Relaxed surfaces of BiTe (Fm-3m)

Miller indices refer to the conventional cell with roughly a = 6.4 Å. A slab's termination, or an adsorbate's site, needn't be the most stable one. Unless it was free, the lattice is the bulk crystal's, which may come from another functional.

A (211) slab (24 Bi and 24 Te atoms), relaxed in r2SCAN+rVV10:
48
Lattice="9.095 0 0 0 11.139 0 0 0 30.213" pbc="T T F"
Bi 4.547 5.689 6.595
Te 4.547 1.743 7.464
Bi 2.527 3.832 7.962
Bi 6.568 3.832 7.962
Te 2.256 9.469 8.764
Te 6.839 9.469 8.764
Bi 0 0.16 9.611
Te 4.547 5.526 9.645
Bi 4.547 0 9.956
Te 0 5.745 9.987
Bi 2.284 7.461 11.003
Bi 6.811 7.461 11.003
Te 2.257 1.975 11.309
Te 6.838 1.975 11.309
Bi 4.547 3.799 12.416
Te 0 9.38 12.423
Bi 0 3.844 12.57
Te 4.547 9.289 12.683
Bi 2.254 0.034 13.711
Bi 6.841 0.034 13.711
Te 2.353 5.588 13.858
Te 6.742 5.588 13.858
Bi 0 7.498 14.886
Te 4.547 1.793 15.142
Te 0 1.92 15.071
Bi 4.547 7.354 15.327
Te 2.195 9.264 16.355
Te 6.9 9.264 16.355
Bi 2.294 3.679 16.502
Bi 6.801 3.679 16.502
Te 0 5.563 17.53
Bi 4.547 11.008 17.643
Te 4.547 5.472 17.79
Bi 0 11.053 17.797
Te 2.291 1.738 18.903
Te 6.804 1.738 18.903
Bi 2.264 7.391 19.21
Bi 6.831 7.391 19.21
Te 4.547 9.107 20.226
Bi 0 3.713 20.257
Bi 4.547 3.553 20.602
Te 0 9.326 20.568
Te 2.291 5.383 21.449
Te 6.804 5.383 21.449
Bi 2.02 11.02 22.251
Bi 7.075 11.02 22.251
Te 0 1.97 22.749
Bi 0 9.163 23.618

A (211) slab (12 Bi and 12 Te atoms), relaxed in r2SCAN+rVV10 with the first 8 atoms held:
24
Lattice="4.5475 0 0 0 11.139 0 0 0 28.9002" pbc="T T F"
Bi 0 3.713 12.481
Te 0 9.283 12.481
Bi 2.274 0 13.794
Te 2.274 5.57 13.794
Te 0 1.857 15.106
Bi 0 7.426 15.106
Bi 2.274 3.713 16.419
Te 2.274 9.283 16.419
Bi 0 5.79 6.991
Te 0 1.717 7.245
Bi 2.274 3.864 8.05
Te 2.274 9.307 8.614
Bi 0 0.021 9.565
Te 0 5.732 9.895
Bi 2.274 7.609 11.046
Te 2.274 1.843 11.325
Te 0 5.583 17.576
Bi 0 10.956 17.854
Te 2.274 1.694 19.005
Bi 2.274 7.405 19.335
Te 0 9.258 20.286
Bi 0 3.562 20.85
Te 2.274 5.709 21.655
Bi 2.274 1.636 21.909

A (311) slab (8 Bi and 8 Te atoms), relaxed in r2SCAN+rVV10 with the first 6 atoms held:
16
Lattice="4.5475 0 0 -2.2737 7.5412 0 0 0 29.0029" pbc="T T F"
Te 0 2.742 12.078
Bi 2.274 4.799 13.047
Te 0 6.856 14.017
Bi 0 1.371 14.986
Te 2.274 3.428 15.956
Bi 0 5.484 16.925
Bi 2.274 5.982 7.353
Te 2.274 1.851 8.101
Bi 0 4.15 8.595
Te 2.274 6.336 10.204
Bi 2.274 0.882 10.812
Te 2.274 7.512 17.814
Bi 2.274 1.945 18.948
Te 0 4.046 19.622
Bi 2.274 6.018 21.06
Te 2.274 0.404 21.528

A (210) slab (22 Bi and 22 Te atoms), relaxed in r2SCAN+rVV10:
44
Lattice="6.4311 0 0 0 14.3804 0 0 0 30.2785" pbc="T T F"
Bi 0 13.491 7.288
Te 3.216 14.317 7.566
Bi 0 10.577 8.17
Bi 3.216 2.775 8.535
Te 0 2.954 8.811
Te 3.216 10.379 8.841
Bi 0 5.724 9.887
Te 3.216 5.819 10.219
Te 0 13.025 10.182
Bi 3.216 12.985 10.289
Bi 0 1.493 11.525
Te 3.216 1.709 11.46
Bi 3.216 8.725 11.497
Te 0 8.661 11.669
Te 0 4.445 12.909
Bi 3.216 4.49 12.919
Bi 0 11.396 13.068
Te 3.216 11.422 13.17
Bi 3.216 0.07 14.253
Te 0 -0.001 14.422
Bi 0 7.129 14.444
Te 3.216 7.293 14.437
Te 3.216 2.774 15.841
Bi 0 2.937 15.834
Te 0 10.068 15.857
Bi 3.216 9.997 16.026
Te 3.216 13.025 17.109
Bi 0 13.051 17.211
Te 0 5.621 17.37
Bi 3.216 5.576 17.359
Te 0 1.405 18.609
Bi 3.216 1.341 18.782
Te 3.216 8.357 18.818
Bi 0 8.573 18.753
Bi 3.216 11.462 19.99
Te 3.216 4.247 20.06
Te 0 11.422 20.096
Bi 0 4.342 20.391
Te 3.216 14.068 21.437
Te 0 7.113 21.467
Bi 3.216 7.292 21.744
Bi 0 13.87 22.109
Te 3.216 10.13 22.712
Bi 0 10.956 22.99

A (100) slab (5 Bi and 5 Te atoms), relaxed in r2SCAN+rVV10:
10
Lattice="4.5475 0 0 0 4.5475 0 0 0 27.3223" pbc="T T F"
Bi 0 0 7.245
Te 2.274 2.274 7.333
Te 0 0 10.36
Bi 2.274 2.274 10.411
Bi 0 0 13.661
Te 2.274 2.274 13.661
Bi 2.274 2.274 16.911
Te 0 0 16.962
Te 2.274 2.274 19.989
Bi 0 0 20.077
